Relaxed structures from a DFT study of these cases:
- N on O's site near the interface of amorphous HfO2 on amorphous InGaZn4O7
- N on O's site with added H near the interface of amorphous HfO2 on amorphous InGaZn4O7

They can include metastable forms and reference structures, such as a clean host or a free molecule. Learned potentials proposed many of the starting structures, and made any amorphous part.

A periodic cell (Ga11Hf40In11NO156Zn44, charge -1), relaxed in HSE06:
263
Lattice="11 0 0 0 11 0 0 0 26.5684" pbc="T T T"
O 4.416 8.628 0.064
O 2.97 6.482 0.624
O 10.958 7.134 0.563
In 1.466 2.562 0.846
O 6.78 8.99 0.897
O 9.72 9.513 0.915
Zn 0.138 10.833 1.037
Zn 7.344 7.125 1.115
O 6.167 5.573 1.302
Zn 2.869 8.399 1.33
Zn 5.848 1.845 1.448
O 1.88 10.004 1.355
O 5.169 0.011 1.474
O 1.305 4.523 1.467
In 7.982 10.538 1.565
O 10.834 1.629 1.984
Zn 4.395 5.979 1.956
Zn 3.316 0.095 2.124
O 7.764 1.478 2.245
Zn 10.191 7.932 2.226
O 2.607 1.883 2.463
O 5.272 3.334 2.527
Zn 5.544 9.213 2.472
Ga 9.26 2.382 2.748
O 8.838 4.142 2.687
Zn 6.857 4.38 2.716
O 8.43 7.264 2.79
O 4.242 7.853 2.77
Zn 1.466 5.214 3.234
O 7.073 9.979 3.555
Zn 0.944 1.878 3.701
O 3.439 5.505 3.661
O 0.108 6.532 3.679
In 3.696 3.21 3.792
O 3.998 10.536 3.946
O 10.295 9.162 3.975
In 8.986 5.716 4.135
Zn 5.788 0.245 4.377
O 1.681 3.563 4.398
Zn 8.23 8.694 4.441
O 9.906 1.879 4.46
Ga 3.709 7.205 4.464
O 7.016 4.892 4.623
O 2.219 8.37 4.718
Ga 0.424 7.926 4.847
Zn 10.199 10.953 4.769
O 1.29 0.379 5.028
O 5.041 2.056 4.988
Ga 2.728 10.122 5.16
Zn 6.321 3.373 5.537
O 8.204 7.201 5.677
O 5.016 7.477 5.692
O 9.944 4.945 5.851
Zn 0.928 4.549 5.954
Zn 9.484 3.032 6.079
Zn 6.45 6.171 6.082
O 8.956 10.468 6.159
O 6.054 10.862 6.346
O 2.158 5.872 6.542
O 0.014 7.86 6.619
Ga 1.237 1.346 6.698
Zn 4.602 1.207 6.76
O 7.727 2.423 6.754
Zn 5.323 9.055 6.791
O 5.369 4.543 6.928
O 3.412 9.975 6.883
Ga 7.686 0.516 6.961
O 0.272 2.906 6.95
O 2.889 1.852 7.205
In 9.404 6.555 7.326
Zn 10.257 9.588 7.391
Zn 3.646 5.147 7.539
N 0.612 10.959 7.787
Zn 1.666 7.184 7.881
O 7.657 5.487 8.042
O 6.314 8.325 8.35
In 6.58 3.619 8.45
O 5.298 1.959 8.493
Ga 2.388 10.277 8.489
Zn 0.639 3.849 8.715
O 10.78 5.646 8.734
O 7.737 0.229 8.76
O 9.371 8.379 8.753
O 3.577 6.756 8.902
O 2.567 4.125 9.041
Zn 3.325 2.308 9.145
O 1.591 8.693 9.095
Ga 0.295 0.865 9.405
Zn 4.571 8.312 9.448
Zn 5.675 0.466 9.612
In 6.709 6.431 9.613
O 4.127 10.177 9.582
O 10.694 2.524 9.793
In 7.67 9.317 9.785
O 2.116 0.738 9.852
O 5.396 4.838 10.084
In 10.873 8.883 10.309
Zn 8.25 1.309 10.423
O 7.392 3.082 10.421
O 10.178 10.849 10.43
In 3.36 5.438 10.518
Ga 10.263 5.886 10.466
O 6.052 7.964 10.848
O 8.421 6.092 10.882
O 4.09 2.079 11.035
O 6.868 10.96 11.077
O 0.4 7.102 11.226
Zn 5.597 3.28 11.386
O 8.885 8.867 11.492
In 3.342 10.953 11.502
Zn 8.427 4.236 11.634
Zn 10.772 2.568 11.741
O 10.421 4.501 11.692
O 1.615 9.803 11.986
O 2.3 4.588 12.142
O 3.706 6.893 12.099
Zn 2.048 7.944 12.155
Zn 9.431 10.602 12.245
O 9.074 1.573 12.297
Zn 2.76 2.644 12.392
Zn 8.301 7.363 12.536
Ga 5.17 7.934 12.543
O 4.711 9.714 12.604
Zn 6.369 10.772 12.934
O 1.025 1.829 12.983
Zn 0.562 5.45 13.041
O 5.152 3.994 13.19
O 6.534 7.03 13.427
O 3.748 0.932 13.453
O 8.187 4.093 13.568
Zn 3.483 5.085 13.666
Zn 1.065 10.849 13.687
O 6.549 1.604 13.784
O 1.406 7.122 13.8
Ga 8.274 2.262 13.856
O 9.538 6.66 13.894
O 10.203 9.963 13.89
Zn 6.495 5.083 13.973
Zn 10.754 8.111 14.322
O 7.159 9.594 14.299
O 2.961 3.177 14.426
O 10.935 4.274 14.638
Zn 4.076 10.255 14.599
Hf 4.813 2.225 14.681
O 4.511 8.205 14.772
O 2.191 9.735 14.929
Hf 1.131 2.687 14.976
O 9.303 1.532 15.191
Hf 9.284 5.255 15.348
Hf 2.578 7.714 15.433
Hf 8.741 10.329 15.376
O 3.104 5.754 15.471
Hf 6.503 7.848 15.526
O 0.965 0.861 15.611
O 7.267 5.895 15.612
O 4.777 0.689 16.031
O 5.104 3.763 16.057
O 8.47 8.351 16.116
O 8.198 3.769 16.25
O 0.64 7.965 16.168
O 7.538 0.467 16.554
O 10.236 10.009 16.636
O 1.821 3.306 16.814
Hf 1.3 10.274 16.867
O 5.4 6.567 17.03
O 5.883 9.101 17.022
Hf 3.386 4.609 17.132
O 9.824 6.032 17.133
Hf 8.732 2.069 17.229
O 2.891 8.753 17.22
Hf 6.597 4.718 17.375
Hf 10.084 8.044 17.457
Hf 5.852 0.067 17.669
O 1.942 0.687 18.088
O 10.253 3.51 18.063
Hf 4.481 7.927 18.187
O 10.154 1.037 18.303
O 7.248 2.86 18.339
O 2.987 6.207 18.328
Hf 0.911 2.295 18.51
O 4.891 4.258 18.51
O 0.31 9.395 18.657
O 7.689 5.813 18.754
O 8.745 8.663 18.919
O 7.503 0.286 19.013
O 4.734 9.876 18.973
O 5.09 1.48 19.214
O 2.33 3.784 19.209
Hf 9.561 5.091 19.187
O 0.324 6.859 19.351
Hf 9.368 10.599 19.573
O 5.641 7.421 19.834
Hf 4.191 3.215 20.09
Hf 1.866 5.669 20.075
Hf 7.215 1.98 20.318
Hf 7.669 7.668 20.285
O 8.659 3.628 20.379
Hf 1.069 8.751 20.369
O 0.64 1.986 20.52
O 2.767 7.559 20.623
O 2.405 10.288 20.595
Hf 4.361 10.96 20.563
O 10.955 4.664 20.725
O 8.993 1.119 20.844
O 9.003 6.395 20.924
O 5.901 3.405 21.107
O 10.887 10.329 21.059
O 3.338 1.65 21.192
O 3.568 4.973 21.193
O 8.367 9.508 21.288
O 6.168 0.509 21.424
Hf 10.024 2.73 21.566
Hf 4.703 7.385 21.668
Hf 1.585 0.703 21.849
O 4.736 9.437 21.894
O 6.731 7.972 22.148
O 10.968 7.978 22.072
O 1.41 5.936 22.315
Hf 10.237 5.887 22.452
O 5.749 5.883 22.631
O 7.856 2.536 22.657
Hf 6.633 10.027 22.693
O 10.845 1.155 22.943
Hf 9.914 9.862 22.864
O 1.74 3.244 22.959
Hf 6.547 4.071 22.962
O 1.602 9.727 23.044
Hf 2.953 4.67 23.135
O 10.312 3.943 23.19
O 8.291 5.497 23.424
O 3.575 7.297 23.357
Hf 1.543 7.705 23.471
O 8.305 10.893 23.539
O 4.628 3.488 23.621
O 2.353 0.989 23.798
O 8.855 8.278 23.794
Hf 7.136 7.083 24.092
O 5.747 0.608 24.224
Hf 0.551 2.464 24.49
O 10.967 6.731 24.491
O 6.097 8.903 24.475
Hf 7.766 1.508 24.634
Hf 4.067 1.89 24.845
O 2.46 5.688 24.84
O 10.773 9.693 24.778
Zn 9.155 4.14 24.882
O 7.195 3.585 24.951
Hf 1.846 10.434 25.041
O 9.551 2.112 25.094
O 5.617 6.12 25.232
O 2.146 8.402 25.29
Hf 3.929 7.154 25.444
O 2.414 2.918 25.591
O 3.687 0.034 25.736
O 0.007 4.114 25.736
Hf 9.856 8.111 25.665
O 8.197 7.011 25.913
O 0.822 0.915 26.044
Hf 5.59 10.2 26.03
O 7.332 0.36 26.272
O 5.135 2.61 26.349
Zn 5.932 4.411 26.256
Hf 1.095 5.668 26.391

A periodic cell (Ga11Hf40In11NO156Zn44, charge -1), relaxed in HSE06:
263
Lattice="11 0 0 0 11 0 0 0 26.5684" pbc="T T T"
O 4.417 8.632 0.071
O 2.969 6.493 0.626
O 10.958 7.134 0.556
In 1.478 2.553 0.845
O 6.792 8.992 0.889
O 9.731 9.516 0.899
Zn 0.159 10.825 1.044
Zn 7.357 7.126 1.112
O 6.182 5.567 1.298
Zn 5.886 1.83 1.428
Zn 2.88 8.405 1.352
O 1.889 10.005 1.401
O 5.174 0.008 1.476
O 1.312 4.515 1.465
In 7.997 10.536 1.56
Zn 4.417 6.005 1.937
O 10.865 1.622 1.996
Zn 3.33 0.099 2.144
O 7.804 1.471 2.245
Zn 10.192 7.936 2.215
O 2.632 1.896 2.463
O 5.341 3.298 2.542
Zn 5.565 9.212 2.472
O 8.874 4.139 2.694
Zn 6.896 4.385 2.707
Ga 9.294 2.379 2.756
O 8.439 7.265 2.784
O 4.27 7.851 2.775
Zn 1.481 5.208 3.228
O 3.462 5.494 3.63
O 7.08 9.986 3.557
Zn 0.983 1.884 3.714
O 0.115 6.518 3.674
In 3.731 3.236 3.759
O 10.306 9.165 3.958
O 4.006 10.548 3.966
In 9.015 5.724 4.135
Zn 5.788 0.24 4.393
O 1.724 3.569 4.419
O 9.948 1.879 4.472
Ga 3.722 7.182 4.467
Zn 8.242 8.716 4.46
O 7.05 4.902 4.618
O 2.223 8.354 4.627
Ga 0.435 7.927 4.825
Zn 10.212 10.949 4.762
O 1.316 0.367 5.037
O 5.036 2.083 5.009
Ga 2.741 10.08 5.164
Zn 6.362 3.381 5.522
O 8.249 7.206 5.672
O 5.047 7.454 5.678
O 9.982 4.948 5.858
Zn 0.973 4.613 5.954
Zn 9.537 3.039 6.084
Zn 6.49 6.172 6.089
O 8.932 10.443 6.122
O 6.036 10.871 6.362
O 2.221 5.954 6.489
O 0.052 7.881 6.606
Ga 1.215 1.316 6.697
O 7.762 2.424 6.734
Zn 4.674 1.3 6.774
Zn 5.298 9.04 6.792
Ga 7.692 0.515 6.949
O 0.372 2.932 6.933
O 5.369 4.529 6.907
O 3.34 9.718 6.875
In 9.434 6.565 7.331
O 2.899 1.411 7.402
Zn 10.238 9.587 7.381
Zn 3.679 5.208 7.52
Zn 1.812 7.369 7.777
N 0.545 10.974 7.799
O 7.627 5.533 8.011
O 6.315 8.356 8.357
Ga 2.416 10.401 8.441
O 5.312 2.015 8.505
In 6.594 3.66 8.45
O 7.743 0.247 8.748
Zn 0.63 3.851 8.731
O 10.707 5.588 8.742
O 9.383 8.377 8.747
O 3.601 6.788 8.89
O 2.582 4.116 8.98
O 1.644 8.778 9.094
Zn 3.318 2.305 9.198
Ga 0.258 0.872 9.421
Zn 4.558 8.379 9.45
Zn 5.684 0.508 9.62
In 6.688 6.47 9.605
O 4.125 10.254 9.562
O 10.647 2.535 9.79
In 7.686 9.34 9.78
O 2.055 0.775 9.931
O 5.389 4.86 10.072
In 10.914 8.905 10.287
Zn 8.263 1.332 10.414
O 7.391 3.102 10.418
O 10.141 10.844 10.43
In 3.348 5.45 10.488
Ga 10.238 5.899 10.467
O 6.019 7.988 10.848
O 8.393 6.102 10.879
O 4.102 2.087 11.044
O 6.879 10.977 11.072
O 0.405 7.108 11.191
Zn 5.596 3.305 11.38
O 8.877 8.861 11.485
In 3.311 10.952 11.502
Zn 8.413 4.252 11.64
Zn 10.758 2.582 11.742
O 10.405 4.517 11.699
O 1.589 9.79 11.993
O 2.291 4.586 12.103
O 3.694 6.881 12.106
Zn 2.034 7.934 12.153
Zn 9.408 10.596 12.242
O 9.067 1.578 12.299
Zn 2.75 2.646 12.384
Zn 8.281 7.371 12.534
Ga 5.15 7.94 12.546
O 4.692 9.724 12.594
Zn 6.354 10.779 12.921
O 1.011 1.84 12.983
Zn 0.552 5.45 13.037
O 5.143 4.005 13.182
O 6.516 7.036 13.426
O 3.724 0.938 13.452
O 8.174 4.099 13.573
Zn 3.473 5.108 13.634
Zn 1.043 10.857 13.685
O 6.534 1.611 13.778
O 1.387 7.118 13.796
Ga 8.261 2.266 13.852
O 9.521 6.667 13.89
O 10.186 9.97 13.889
Zn 6.481 5.09 13.978
Zn 10.738 8.117 14.313
O 7.143 9.603 14.293
O 2.951 3.196 14.411
O 10.927 4.281 14.638
Zn 4.06 10.265 14.596
Hf 4.799 2.235 14.67
O 4.495 8.215 14.761
O 2.175 9.741 14.925
Hf 1.125 2.696 14.971
O 9.287 1.538 15.189
Hf 9.274 5.262 15.344
Hf 2.563 7.72 15.428
Hf 8.724 10.336 15.371
O 3.099 5.763 15.455
Hf 6.489 7.855 15.52
O 0.953 0.871 15.607
O 7.257 5.903 15.613
O 4.763 0.7 16.026
O 5.099 3.771 16.048
O 8.454 8.36 16.112
O 0.625 7.974 16.16
O 8.19 3.777 16.251
O 7.522 0.476 16.55
O 10.22 10.019 16.634
O 1.82 3.314 16.809
Hf 1.285 10.281 16.861
O 5.386 6.573 17.024
O 5.866 9.109 17.014
Hf 3.382 4.62 17.116
O 9.813 6.04 17.13
Hf 8.723 2.075 17.225
O 2.877 8.758 17.215
Hf 6.59 4.724 17.373
Hf 10.069 8.053 17.45
Hf 5.838 0.075 17.662
O 1.931 0.694 18.082
O 10.248 3.518 18.058
Hf 4.467 7.933 18.183
O 10.145 1.045 18.3
O 7.239 2.867 18.337
O 2.977 6.212 18.318
Hf 0.905 2.303 18.505
O 4.882 4.263 18.502
O 0.297 9.401 18.651
O 7.681 5.819 18.753
O 8.734 8.668 18.916
O 7.496 0.292 19.007
O 4.727 9.881 18.969
O 5.082 1.485 19.209
O 2.321 3.788 19.211
Hf 9.554 5.097 19.183
O 0.319 6.866 19.349
Hf 9.36 10.605 19.565
O 5.633 7.426 19.829
Hf 4.184 3.222 20.084
Hf 1.86 5.675 20.07
Hf 7.208 1.984 20.313
Hf 7.66 7.671 20.281
O 8.652 3.632 20.375
Hf 1.062 8.756 20.36
O 0.632 1.992 20.515
O 2.764 7.567 20.612
O 2.397 10.295 20.58
Hf 4.354 10.966 20.558
O 10.948 4.67 20.722
O 8.986 1.121 20.841
O 8.997 6.401 20.92
O 5.895 3.409 21.103
O 10.881 10.334 21.053
O 3.33 1.656 21.184
O 3.567 4.984 21.185
O 8.358 9.512 21.285
O 6.162 0.513 21.421
Hf 10.017 2.733 21.562
Hf 4.696 7.388 21.662
Hf 1.579 0.707 21.838
O 4.727 9.441 21.891
O 6.722 7.976 22.145
O 10.961 7.986 22.066
O 1.406 5.946 22.309
Hf 10.234 5.891 22.445
O 5.743 5.886 22.629
O 7.853 2.538 22.654
Hf 6.623 10.032 22.691
O 10.845 1.161 22.939
Hf 9.901 9.865 22.852
O 1.742 3.263 22.965
Hf 6.545 4.075 22.956
O 1.616 9.732 23.027
Hf 2.958 4.687 23.132
O 10.307 3.947 23.185
O 8.285 5.5 23.418
O 3.566 7.29 23.351
Hf 1.536 7.713 23.464
O 8.297 10.895 23.54
O 4.627 3.494 23.62
O 2.353 1 23.786
O 8.846 8.282 23.789
Hf 7.129 7.085 24.089
O 5.743 0.611 24.222
Hf 0.551 2.472 24.485
O 10.964 6.734 24.483
O 6.087 8.905 24.474
Hf 7.765 1.514 24.631
Hf 4.066 1.895 24.841
O 2.461 5.69 24.845
O 10.779 9.686 24.756
O 7.193 3.589 24.947
Zn 9.152 4.145 24.878
Hf 1.847 10.442 25.018
O 9.55 2.116 25.09
O 5.61 6.126 25.233
O 2.15 8.414 25.28
Hf 3.922 7.165 25.443
O 2.412 2.917 25.591
O 3.683 0.036 25.73
O 0.004 4.118 25.732
Hf 9.857 8.111 25.654
O 8.199 7.008 25.905
O 0.823 0.908 26.04
Hf 5.586 10.203 26.031
O 7.322 0.378 26.278
O 5.131 2.613 26.349
Zn 5.93 4.413 26.25
Hf 1.096 5.664 26.393

A periodic cell (Ga11Hf40In11NO156Zn44, charge +4, net moment 1 μB), relaxed in HSE06:
263
Lattice="11 0 0 0 11 0 0 0 26.5684" pbc="T T T"
O 4.343 8.567 0.207
O 10.935 7.104 0.605
In 1.423 2.495 0.82
O 2.817 6.472 0.861
O 6.757 8.905 0.931
O 9.692 9.496 0.857
Zn 0.164 10.758 0.993
Zn 7.405 7.075 1.113
Zn 6.006 1.696 1.411
O 1.115 4.427 1.443
O 6.235 5.551 1.386
Zn 2.82 8.402 1.495
O 5.116 10.946 1.527
In 7.96 10.449 1.572
O 1.816 9.977 1.662
O 10.863 1.518 1.972
Zn 4.515 6.054 2.009
Zn 10.187 8.048 2.146
Zn 3.31 0.092 2.22
O 7.806 1.317 2.41
O 5.395 3.212 2.434
O 2.596 1.935 2.512
Zn 5.487 9.112 2.486
O 8.891 3.984 2.64
Zn 6.926 4.301 2.739
Zn 1.793 5.629 2.671
Ga 9.322 2.235 2.775
O 8.589 7.107 2.812
O 4.208 7.756 2.95
Zn 0.997 1.697 3.643
O 3.481 5.293 3.611
O 7.055 9.818 3.562
In 3.832 3.139 3.747
O 0.369 6.227 3.91
In 9.25 5.489 4.016
O 10.302 9.036 3.978
O 4.009 10.634 4.07
Zn 8.18 8.452 4.266
Zn 5.87 0.163 4.391
O 10.076 1.797 4.482
O 7.264 4.953 4.637
Ga 3.672 6.991 4.673
O 2.216 8.333 4.669
Ga 0.453 7.861 4.836
Zn 10.278 10.835 4.847
O 5.254 2.112 4.95
O 1.93 3.084 5.027
O 1.293 0.24 5.13
Ga 2.764 10.024 5.199
Zn 1.164 4.902 5.432
Zn 6.547 3.423 5.522
O 5.154 7.406 5.684
O 10.202 4.666 5.84
O 8.42 7.33 5.859
O 2.564 6.076 6.105
Zn 6.604 6.18 6.118
Zn 9.675 2.776 6.182
O 8.983 10.538 6.219
Ga 1.597 1.736 6.271
O 6.051 10.831 6.384
O 0.11 7.659 6.636
Zn 4.902 1.446 6.71
O 7.819 2.42 6.767
Zn 5.357 8.969 6.814
O 5.438 4.54 6.858
O 3.276 9.457 6.948
Ga 7.674 0.537 7.006
Zn 9.296 8.867 7.025
O 3.066 1.157 7.15
In 9.571 6.157 7.263
O 0.225 2.154 7.414
Zn 2.045 7.597 7.398
Zn 3.783 5.319 7.465
O 0.433 10.241 7.722
O 7.685 5.527 7.981
O 6.201 8.356 8.447
Ga 2.932 10.694 8.353
O 5.25 2.124 8.498
In 6.58 3.756 8.49
N 1.095 9.509 8.463
O 3.363 6.968 8.733
O 7.602 0.331 8.803
Zn 0.735 3.912 8.787
O 2.651 4.208 8.815
O 10.769 5.547 8.781
O 9.119 8.34 8.845
Ga 0.231 1.203 9.193
Zn 3.374 2.469 9.212
O 2.028 0.914 9.503
In 6.871 6.601 9.598
Zn 5.716 0.739 9.745
Zn 4.544 8.337 9.697
O 4.204 10.325 9.651
O 10.708 2.765 9.927
In 7.52 9.486 9.911
O 5.393 5.051 9.995
O 10.122 0.093 10.14
In 10.598 9.073 10.213
Zn 8.302 1.458 10.444
O 7.38 3.229 10.437
In 3.332 5.639 10.409
Ga 10.354 6.028 10.488
O 0.531 7.389 10.843
O 8.513 6.211 10.893
O 4.1 2.136 11.014
O 6.241 8.095 10.956
O 6.894 0.169 11.168
Zn 5.583 3.481 11.392
O 3.728 7.464 11.507
O 8.922 9.093 11.536
In 3.388 0.082 11.589
Zn 8.5 4.371 11.655
Zn 10.831 2.757 11.842
O 10.539 4.717 11.769
O 1.604 10.067 11.907
Zn 1.978 8.176 12.028
O 2.529 4.746 12.089
Zn 9.526 10.817 12.24
O 9.134 1.725 12.3
Zn 2.808 2.772 12.451
Zn 8.286 7.513 12.547
Ga 5.156 8.069 12.613
O 4.772 9.879 12.645
O 1.071 1.97 13.027
Zn 6.427 10.89 13.02
O 5.169 4.058 13.204
Zn 0.458 5.619 13.227
O 6.535 7.064 13.402
O 3.751 1.075 13.46
O 8.226 4.184 13.565
O 1.447 7.257 13.639
Zn 1.079 10.989 13.727
Zn 3.493 5.056 13.795
O 6.589 1.697 13.86
Ga 8.306 2.363 13.889
O 9.586 6.74 13.864
O 10.235 10.082 13.867
Zn 6.523 5.144 13.972
Zn 10.758 8.235 14.304
O 7.198 9.608 14.286
O 2.966 3.254 14.482
O 4.503 8.174 14.598
Zn 4.077 10.344 14.61
Hf 4.84 2.291 14.734
O 10.93 4.357 14.703
O 2.202 9.813 14.907
Hf 1.136 2.773 15.054
O 9.322 1.58 15.197
Hf 9.264 5.343 15.39
Hf 2.557 7.778 15.367
Hf 8.763 10.372 15.38
O 3.037 5.819 15.509
Hf 6.522 7.889 15.499
O 0.981 0.935 15.648
O 7.262 5.949 15.627
O 4.779 0.709 16.017
O 5.094 3.835 16.072
O 0.622 7.911 16.086
O 8.48 8.377 16.109
O 8.198 3.821 16.247
O 7.56 0.472 16.574
O 10.28 10.015 16.597
O 1.827 3.381 16.878
Hf 1.326 10.321 16.889
O 5.345 6.546 17.025
O 5.835 9.107 16.959
Hf 8.747 2.108 17.214
Hf 3.378 4.702 17.203
O 9.795 6.05 17.19
O 2.896 8.755 17.159
Hf 6.575 4.725 17.388
Hf 10.1 8.062 17.443
Hf 5.846 0.06 17.664
O 1.94 0.727 18.115
O 10.228 3.516 18.084
Hf 4.461 7.916 18.174
O 10.117 1.029 18.32
O 7.221 2.829 18.31
O 2.987 6.256 18.449
Hf 0.892 2.321 18.537
O 4.875 4.244 18.542
O 0.35 9.367 18.607
O 7.65 5.821 18.794
O 8.768 8.619 18.947
O 7.445 0.212 19.032
O 4.734 9.856 18.957
O 5.084 1.464 19.237
Hf 9.525 5.086 19.224
O 2.3 3.787 19.292
O 0.31 6.837 19.406
Hf 9.318 10.586 19.561
O 5.579 7.394 19.859
Hf 4.163 3.195 20.117
Hf 1.82 5.638 20.179
Hf 7.156 1.929 20.272
Hf 7.629 7.614 20.28
O 8.603 3.578 20.389
Hf 1.016 8.7 20.358
O 0.584 1.971 20.535
O 2.368 10.243 20.53
Hf 4.329 10.913 20.557
O 10.901 4.646 20.766
O 2.651 7.525 20.841
O 8.915 1.06 20.872
O 8.931 6.337 20.994
O 10.832 10.272 21.044
O 5.887 3.347 21.138
O 3.293 1.604 21.179
O 3.595 4.996 21.241
O 8.3 9.456 21.312
O 6.123 0.466 21.452
Hf 9.949 2.672 21.579
Hf 4.667 7.3 21.694
Hf 1.533 0.637 21.769
O 4.675 9.371 21.906
O 10.92 7.911 22.083
O 6.679 7.902 22.174
O 1.369 5.838 22.401
Hf 10.202 5.823 22.492
O 5.734 5.816 22.738
Hf 6.56 9.96 22.692
O 7.876 2.477 22.765
Hf 9.829 9.757 22.82
O 10.835 1.106 22.946
Hf 6.525 3.982 22.979
O 1.62 9.666 22.974
O 1.817 3.248 23.093
O 10.315 3.862 23.2
Hf 3.019 4.694 23.206
O 3.551 7.127 23.431
Hf 1.547 7.674 23.396
O 4.624 3.408 23.625
O 8.243 5.347 23.551
O 8.246 10.753 23.623
O 2.355 0.912 23.718
O 8.847 8.124 23.767
Hf 7.077 7.012 24.105
O 5.698 0.544 24.259
Hf 0.54 2.4 24.46
O 0.005 6.648 24.536
O 6.04 8.836 24.526
Hf 7.751 1.413 24.645
Hf 3.975 1.757 24.674
O 10.761 9.596 24.713
Zn 9.115 4.026 24.87
Hf 1.801 10.36 24.942
O 7.033 3.423 25.05
O 2.549 5.529 25.041
O 9.509 2.059 25.133
O 5.568 6.129 25.341
O 2.133 8.351 25.257
Hf 3.846 7.108 25.542
Hf 9.849 8.031 25.622
O 2.492 2.743 25.662
O 0.008 4.005 25.717
O 3.63 10.946 25.716
O 8.194 6.947 25.922
O 0.804 0.814 26.001
Hf 5.514 10.125 26.06
O 5.164 2.63 26.317
Zn 5.952 4.476 26.312
Hf 0.996 5.602 26.335
O 7.182 0.41 26.393
